Relaxed structures from a DFT study of a Si dangling bond (backed by two Si and one O) near the interface of HfO2/SiO2 on Si(001)

They can include metastable forms and reference structures, such as a clean host or a free molecule. Learned potentials proposed many of the starting structures, and made any amorphous part.

A reaction's end (H5Hf33O130SSi122, net moment 1 μB), relaxed in HSE06:
291
Lattice="10.8885 0 0 0 10.8885 0 1.0762 -0.3654 37.9438" pbc="T T T"
O 2.849 2.731 0.157
O 8.312 8.12 0.209
Si 4.027 3.853 0.289
Si 9.457 9.269 0.261
Si 1.59 1.732 0.421
Si 1.999 7.057 0.371
Si 4.095 9.396 0.42
Si 7.195 6.979 0.494
Si 7.503 1.802 0.575
Si 9.168 3.577 0.616
Si 0.235 8.15 1.538
Si 2.82 0.057 1.616
Si 8.477 0.02 1.709
Si 5.665 2.783 1.654
Si 3.02 5.467 1.712
Si 5.625 8.2 1.737
Si 0.094 2.766 1.85
Si 8.297 5.39 1.795
Si 4.261 1.384 2.972
Si 9.775 6.8 2.987
Si 1.517 9.536 2.991
Si 7.024 9.578 3.038
Si 1.551 4.165 3.06
Si 4.333 6.808 3.119
Si 9.773 1.297 3.185
Si 6.914 4.11 3.151
Si 5.618 0.033 4.37
Si 2.917 2.745 4.364
Si 8.336 2.711 4.423
Si 0.201 5.495 4.426
Si 2.901 8.196 4.371
Si 8.393 8.171 4.355
Si 5.632 5.473 4.524
Si 0.244 10.84 4.483
Si 4.271 9.552 5.746
Si 1.592 1.379 5.772
Si 6.967 1.37 5.765
Si 4.237 4.087 5.788
Si 9.717 4.097 5.755
Si 7.046 6.843 5.788
Si 1.554 6.854 5.762
Si 9.72 9.504 5.781
Si 2.937 0.027 7.14
Si 8.344 0.003 7.093
Si 5.624 2.736 7.121
Si 11.085 2.735 7.108
Si 2.892 5.479 7.11
Si 8.378 5.454 7.144
Si 5.646 8.198 7.113
Si 11.082 8.167 7.143
Si 9.698 1.369 8.448
Si 4.294 1.393 8.504
Si 1.54 4.125 8.463
Si 6.983 4.091 8.48
Si 4.274 6.819 8.461
Si 9.732 6.813 8.511
Si 1.557 9.538 8.478
Si 7.007 9.553 8.48
Si 5.667 0.028 9.841
Si 11.038 -0.01 9.798
Si 8.337 2.715 9.828
Si 2.93 2.803 9.809
Si 5.621 5.459 9.829
Si 2.936 8.184 9.832
Si 8.351 8.178 9.842
Si 11.085 5.453 9.861
Si 1.541 1.394 11.041
Si 7.003 1.364 11.246
Si 4.276 4.138 11.245
Si 9.678 4.093 11.172
Si 1.572 6.827 11.197
Si 6.968 6.822 11.183
Si 4.337 9.533 11.177
Si 9.689 9.539 11.224
Si 2.93 0.082 12.359
Si 11.058 2.677 12.417
Si 8.311 5.46 12.531
Si 11.091 8.181 12.541
Si 8.308 -0.044 12.639
Si 5.636 2.745 12.587
Si 2.951 5.556 12.617
Si 5.675 8.18 12.603
Si 1.522 4.065 13.724
Si 1.622 9.627 13.723
Si 4.257 1.32 13.852
Si 9.745 1.329 13.86
Si 9.691 6.835 13.877
Si 6.959 4.123 13.963
Si 4.239 6.981 14.063
Si 7.001 9.489 14.114
Si 2.616 2.488 15.032
Si 10.815 5.154 14.999
Si 0.489 0.208 15.129
Si 8.63 2.921 15.117
Si 3.282 8.885 15.185
Si 5.114 10.455 15.169
Si 5.843 5.764 15.28
Si 8.226 7.847 15.435
O 1.521 1.399 15.543
O 9.722 4.063 15.577
O 7.046 6.768 15.722
H 2.786 5.196 16.191
O 3.108 3.196 16.41
O 8.145 2.139 16.465
H 1.297 6.37 16.481
H 5.39 0.019 16.562
O 11.09 10.351 16.568
O 5.2 5.308 16.706
O 2.532 9.063 16.666
S 2.606 6.35 16.834
O 8.905 8.041 16.927
Si 1.222 9.5 17.519
O 6.518 3.483 17.929
Si 7.902 2.661 17.976
Si 2.625 3.306 17.956
O 10.132 5.887 17.95
O 1.091 3.881 18.062
Si 5.362 4.576 18.127
Si 9.833 7.475 18.142
O 11.254 8.243 18.077
O 9.259 3.445 18.424
O 2.696 1.834 18.584
O 3.886 4.104 18.624
Si 10.541 4.448 18.616
O 1.781 10.286 18.807
O 7.532 1.445 18.944
O 5.963 5.526 19.291
Si 2.03 0.785 19.59
O 9.101 7.719 19.598
O 0.571 1.397 19.971
O 6.695 10.06 19.98
O 10.719 4.689 20.191
Si 7.563 0.529 20.258
O 9.157 0.257 20.477
Si 6.389 5.172 20.814
O 2.916 0.587 20.915
Si 10.39 1.062 21.104
O 7.834 4.534 21.108
Si 9.236 7.978 21.199
Hf 6.011 8.79 21.302
O 5.283 4.155 21.456
O 6.374 6.652 21.498
O 7.083 1.205 21.635
O 10.381 8.949 21.606
O 3.263 5.766 21.684
Hf 9.736 4.475 21.826
O 4.16 8.239 21.89
O 10.014 2.426 21.962
O 7.878 8.537 22.006
O 9.345 6.573 22.058
O 2.852 3.16 22.202
Si 3.895 4.375 22.216
O 1.567 7.708 22.167
O 11.045 0.29 22.367
Si 3.028 7.196 22.382
O 5.442 10.254 22.582
Hf 3.131 1.049 22.822
Hf 0.705 9.243 23.138
O 11.293 4.824 23.155
Hf 7.596 6.634 23.312
O 2.602 9.96 23.304
Hf 6.584 0.859 23.529
O 4.902 1.95 23.582
O 1.579 1.837 23.752
O 6.481 5.021 23.834
O 3.85 4.611 23.869
O 8.866 4.872 23.946
Hf 10.434 1.554 23.991
O 8.403 1.982 24.028
O 5.899 7.618 24.036
O 3.365 7.22 24.054
Hf 4.458 9.197 24.125
Hf 1.848 3.847 24.193
Hf 10.432 6.041 24.738
O 11.467 7.837 24.669
O 8.731 7.443 24.779
O 10.644 10.612 24.752
O 6.217 10.17 24.904
Hf 7.505 3.618 25.024
Hf 5.055 5.935 24.997
O 3.707 0.361 25.068
O 11.003 3.093 25.278
O 6.573 1.69 25.542
O 1.383 5.5 25.469
Hf 4.544 2.208 25.72
O 2.718 3.021 25.909
O 5.594 4.026 25.941
Hf 2.166 7.331 26.017
O 3.716 8.793 26.026
O 6.701 6.287 26.339
O 3.765 6.043 26.516
O 8.608 9.775 26.525
O 9.788 6.008 26.612
Hf 6.827 -0.232 26.762
Hf 8.306 7.592 26.783
Hf 10.527 10.431 26.802
O 1.456 0.784 26.864
O 7.991 3.767 26.918
O 1.288 9.132 26.879
Hf 3.021 10.486 26.911
O 9.927 1.463 27.043
Hf 0.942 2.722 27.174
O 4.693 0.908 27.354
O 6.504 8.837 27.569
Hf 6.515 4.93 27.904
O 9.984 7.949 28.018
O 1.952 6.915 28.073
O 7.262 1.149 28.192
O 10.387 3.924 28.211
O 2.243 3.8 28.331
Hf 8.875 2.506 28.385
O 4.912 3.69 28.472
Hf 3.385 5.48 28.499
O 8.03 6.188 28.551
Hf 9.961 5.87 28.75
O 5.223 6.408 28.856
O 2.778 9.731 28.875
O 10.626 10.339 28.88
Hf 0.841 8.522 28.981
Hf 5.597 1.89 29.211
O 0.925 1.88 29.364
O 7.302 3.476 29.415
Hf 5.769 8.348 29.397
O 5.406 10.502 29.66
O 3.73 1.522 29.905
O 11.069 6.949 30.113
Hf 2.357 2.984 30.212
O 9.272 1.882 30.273
O 2.9 5.118 30.383
O 7.38 8.23 30.381
Hf 3.608 10.381 30.529
Hf 10.896 0.497 30.59
O 9.545 4.658 30.765
O 4.415 8.498 30.902
O 0.915 9.369 30.887
O 5.856 2.504 31.251
Hf 7.932 3.253 31.404
O 1.945 0.86 31.611
O 1.067 3.699 31.672
Si 7.719 8.419 31.946
Si 10.588 4.507 31.978
O 3.514 3.399 32.068
O 7.075 4.931 32.094
Hf 11.167 7.875 32.143
O 9.178 7.857 32.196
O 9.884 0.104 32.282
O 2.405 7.225 32.263
O 7.472 9.961 32.331
Si 4.831 2.606 32.518
Hf 2.523 5.2 32.464
O 7.823 1.717 32.636
O 11.248 5.825 32.619
O 3.213 9.851 32.705
O 6.515 7.599 32.762
Si 8.417 0.258 32.933
O 4.25 1.128 32.885
Si 2.742 0.484 32.999
O 4.737 5.965 32.953
Hf 4.063 7.967 32.965
O 9.782 3.603 33.092
Si 6.385 5.951 33.102
O 5.429 3.313 33.858
O 11.185 8.721 33.936
O 1.919 0.789 34.317
O 2.444 5.223 34.424
O 7.191 5.849 34.514
O 8.267 0.078 34.554
Si 9.989 3.444 34.75
O 3.422 7.636 34.821
O 11.512 2.888 35.097
O 3.485 2.528 35.342
O 8.797 2.511 35.268
O 9.63 4.913 35.305
O 9.263 7.463 35.253
Si 5.109 2.791 35.384
Si 2.449 6.474 35.442
Si 10.754 8.143 35.368
O 6.203 1.575 35.522
Si 1.954 1.953 35.455
Si 8.483 6.065 35.485
Si 7.814 1.25 35.567
O 11.832 6.999 35.733
O 5.429 3.793 36.63
O 10.796 9.221 36.611
O 1.865 1.257 36.914
O 2.87 5.907 36.906
O 7.854 6.007 36.979
O 8.147 0.797 37.069
H 10.72 3.629 37.227
H 5.816 9.603 37.152
O 4.085 7.902 37.895

A reaction's end (H5Hf33O130SSi122, net moment 1 μB), relaxed in HSE06:
291
Lattice="10.8885 0 0 0 10.8885 0 1.0762 -0.3654 37.9438" pbc="T T T"
O 2.897 2.649 0.146
O 8.364 8.041 0.212
Si 4.058 3.789 0.288
Si 9.49 9.21 0.268
Si 1.624 1.668 0.41
Si 2.031 6.996 0.363
Si 4.139 9.326 0.416
Si 7.23 6.917 0.497
Si 7.532 1.74 0.567
Si 9.204 3.508 0.613
Si 0.275 8.087 1.536
Si 2.856 -0.015 1.606
Si 5.701 2.718 1.653
Si 3.049 5.396 1.701
Si 5.666 8.133 1.74
Si 8.506 10.843 1.702
Si 0.132 2.694 1.845
Si 8.333 5.319 1.79
Si 4.306 1.304 2.964
Si 9.821 6.722 2.98
Si 1.569 9.456 2.991
Si 7.071 9.503 3.038
Si 1.595 4.084 3.053
Si 4.379 6.722 3.104
Si 9.819 1.217 3.175
Si 6.962 4.031 3.152
Si 8.441 8.09 4.349
Si 8.389 2.626 4.418
Si 2.962 2.663 4.356
Si 0.249 5.411 4.418
Si 2.956 8.102 4.361
Si 5.666 10.84 4.366
Si 5.676 5.391 4.518
Si 0.29 10.758 4.475
Si 9.778 4.004 5.747
Si 4.333 9.449 5.733
Si 1.646 1.289 5.763
Si 7.026 1.279 5.759
Si 4.288 3.997 5.779
Si 1.616 6.753 5.754
Si 7.097 6.755 5.778
Si 9.774 9.415 5.775
Si 0.255 2.639 7.108
Si 5.677 2.642 7.103
Si 2.947 5.377 7.116
Si 8.436 5.362 7.122
Si 0.256 8.069 7.121
Si 5.712 8.108 7.117
Si 2.991 10.803 7.113
Si 8.403 10.8 7.096
Si 4.364 1.26 8.463
Si 9.765 1.268 8.456
Si 1.61 4.005 8.476
Si 7.047 3.993 8.451
Si 4.334 6.724 8.456
Si 9.802 6.712 8.481
Si 1.614 9.433 8.46
Si 7.085 9.453 8.494
Si 5.73 -0.07 9.839
Si 3.001 2.625 9.786
Si 8.384 2.616 9.813
Si 5.7 5.359 9.802
Si 11.136 5.35 9.841
Si 2.99 8.093 9.823
Si 8.464 8.084 9.84
Si 11.108 10.761 9.801
Si 1.624 1.228 11.069
Si 9.722 3.994 11.149
Si 7.063 6.727 11.142
Si 7.074 1.259 11.25
Si 4.389 3.952 11.158
Si 1.618 6.728 11.17
Si 4.378 9.454 11.173
Si 9.798 9.432 11.27
Si 11.089 2.53 12.355
Si 3.003 5.33 12.431
Si 2.999 -0.057 12.47
Si 8.37 5.372 12.524
Si 5.762 8.106 12.53
Si 5.737 2.644 12.613
Si 11.206 8.071 12.618
Si 8.376 10.748 12.657
Si 1.567 3.916 13.596
Si 4.404 6.659 13.723
Si 9.831 1.231 13.877
Si 4.332 1.268 13.906
Si 9.725 6.739 13.887
Si 1.794 9.421 13.905
Si 7.088 4.018 13.998
Si 7.014 9.403 14.106
Si 10.993 5.106 14.915
Si 2.643 2.445 15.025
Si 0.57 0.106 15.162
Si 8.821 2.893 15.173
Si 5.876 5.658 15.23
Si 5.22 10.459 15.269
Si 8.228 7.776 15.424
O 1.607 1.304 15.55
O 9.962 4.01 15.624
O 7.039 6.699 15.696
Si 3.354 8.965 15.65
H 2.545 5.508 15.938
H 3.965 7.641 15.91
S 1.469 6.301 16.059
O 2.998 3.286 16.373
O 8.251 2.168 16.522
H 5.701 0.115 16.571
O 5.077 5.372 16.629
O 11.038 10.371 16.624
O 8.852 8.051 16.924
O 2.514 9.26 17.035
Si 1.088 9.598 17.715
O 6.509 3.603 17.781
Si 2.566 3.369 17.931
Si 7.87 2.751 17.983
O 10.022 5.94 18.003
O 1.059 3.978 18.107
Si 5.31 4.65 18.055
Si 9.732 7.521 18.193
O 11.131 8.321 18.221
O 9.217 3.511 18.494
O 2.636 1.887 18.552
O 3.833 4.184 18.566
Si 10.498 4.522 18.658
O 7.379 1.6 18.984
O 1.478 10.44 19.024
O 5.913 5.573 19.244
O 8.953 7.777 19.625
Si 1.951 0.95 19.66
O 6.683 10.15 19.985
O 0.571 1.694 20.092
O 10.688 4.779 20.229
Si 7.53 0.634 20.258
O 9.149 0.431 20.378
Si 6.329 5.26 20.782
O 2.905 0.719 20.929
Si 10.335 1.215 21.117
O 7.774 4.629 21.095
Si 9.149 8.059 21.215
Hf 5.958 8.885 21.296
O 5.22 4.251 21.435
O 6.314 6.743 21.462
O 10.297 9.037 21.592
O 7.091 1.249 21.675
O 3.198 5.852 21.673
Hf 9.669 4.568 21.839
O 4.108 8.322 21.895
O 9.913 2.529 22.022
O 7.803 8.622 22.041
O 9.281 6.661 22.082
O 1.508 7.804 22.14
O 2.804 3.245 22.217
Si 3.839 4.468 22.212
O 10.95 0.378 22.36
Si 2.964 7.283 22.372
O 5.372 10.343 22.583
Hf 3.096 1.133 22.846
Hf 11.525 9.327 23.12
O 11.239 4.909 23.161
Hf 7.524 6.707 23.314
O 2.534 10.046 23.297
Hf 6.536 0.917 23.556
O 4.866 2.035 23.605
O 1.518 1.908 23.743
O 6.421 5.087 23.825
O 3.792 4.708 23.862
O 8.805 4.938 23.95
Hf 10.373 1.624 24.009
O 3.293 7.302 24.045
O 5.832 7.68 24.038
O 8.343 2.042 24.066
Hf 4.392 9.267 24.115
Hf 1.796 3.919 24.188
O 10.595 -0.219 24.747
Hf 10.374 6.113 24.734
O 11.409 7.907 24.651
O 8.666 7.501 24.786
O 6.172 10.217 24.902
Hf 7.449 3.684 25.024
Hf 5.003 5.999 24.998
O 3.667 0.421 25.066
O 10.956 3.164 25.282
O 1.327 5.569 25.468
O 6.52 1.736 25.57
Hf 4.501 2.262 25.747
O 2.672 3.083 25.897
O 5.542 4.084 25.934
Hf 2.111 7.393 26.001
O 3.669 8.851 26.021
O 6.657 6.324 26.34
O 3.709 6.103 26.509
O 8.563 9.822 26.53
O 9.739 6.059 26.613
Hf 6.775 -0.194 26.767
Hf 8.254 7.637 26.79
Hf 10.482 10.479 26.794
O 1.415 0.834 26.854
O 7.945 3.809 26.919
O 1.238 9.178 26.876
Hf 2.976 10.532 26.917
O 9.89 1.513 27.03
Hf 0.9 2.772 27.165
O 4.652 0.933 27.362
O 6.467 8.864 27.567
Hf 6.47 4.964 27.905
O 9.93 7.988 28.032
O 1.904 6.964 28.069
O 7.231 1.179 28.196
O 10.346 3.965 28.209
O 2.206 3.844 28.321
Hf 8.835 2.545 28.381
O 4.878 3.699 28.454
Hf 3.328 5.533 28.486
O 7.981 6.221 28.556
Hf 9.913 5.908 28.749
O 5.176 6.433 28.848
O 2.734 9.769 28.873
O 10.589 10.382 28.873
Hf 11.68 8.558 28.978
Hf 5.568 1.919 29.212
O 0.9 1.918 29.359
O 7.266 3.509 29.417
Hf 5.742 8.368 29.398
O 5.376 10.515 29.653
O 3.703 1.543 29.905
O 11.032 6.975 30.11
Hf 2.34 3.015 30.197
O 9.243 1.911 30.265
O 2.879 5.145 30.374
O 7.35 8.238 30.384
Hf 3.581 10.399 30.525
Hf 10.871 0.53 30.583
O 9.517 4.676 30.775
O 4.385 8.512 30.897
O 0.876 9.392 30.884
O 5.836 2.517 31.249
Hf 7.907 3.271 31.403
O 1.919 0.873 31.606
O 1.05 3.719 31.66
Si 7.694 8.437 31.946
Si 10.568 4.518 31.979
O 3.498 3.419 32.058
O 7.055 4.949 32.096
Hf 11.142 7.891 32.14
O 9.154 7.88 32.201
O 9.861 0.125 32.27
O 2.383 7.241 32.262
O 7.445 9.984 32.313
Si 4.808 2.618 32.515
Hf 2.502 5.216 32.454
O 7.803 1.735 32.638
O 11.227 5.839 32.617
O 3.19 9.862 32.699
O 6.496 7.618 32.773
Si 8.395 0.273 32.92
O 4.223 1.141 32.873
Si 2.717 0.493 32.992
O 4.721 5.981 32.952
Hf 4.04 7.979 32.966
O 9.782 3.599 33.094
Si 6.368 5.968 33.106
O 5.415 3.31 33.858
O 11.174 8.715 33.942
O 1.902 0.786 34.315
O 2.434 5.213 34.411
O 8.262 0.071 34.539
O 7.179 5.856 34.517
Si 9.989 3.433 34.751
O 3.408 7.63 34.821
O 11.511 2.88 35.106
O 3.483 2.517 35.345
O 8.8 2.497 35.273
O 9.625 4.901 35.303
O 9.257 7.451 35.259
Si 5.108 2.774 35.381
Si 2.444 6.457 35.437
Si 10.751 8.124 35.371
O 6.204 1.558 35.513
Si 1.953 1.941 35.46
Si 8.478 6.052 35.484
Si 7.816 1.235 35.562
O 11.826 6.975 35.731
O 5.442 3.763 36.633
O 10.808 9.192 36.622
O 1.88 1.224 36.91
O 2.873 5.87 36.891
O 7.859 5.972 36.981
O 8.154 0.76 37.057
H 10.754 3.566 37.226
H 5.865 9.53 37.15
O 4.136 7.826 37.892
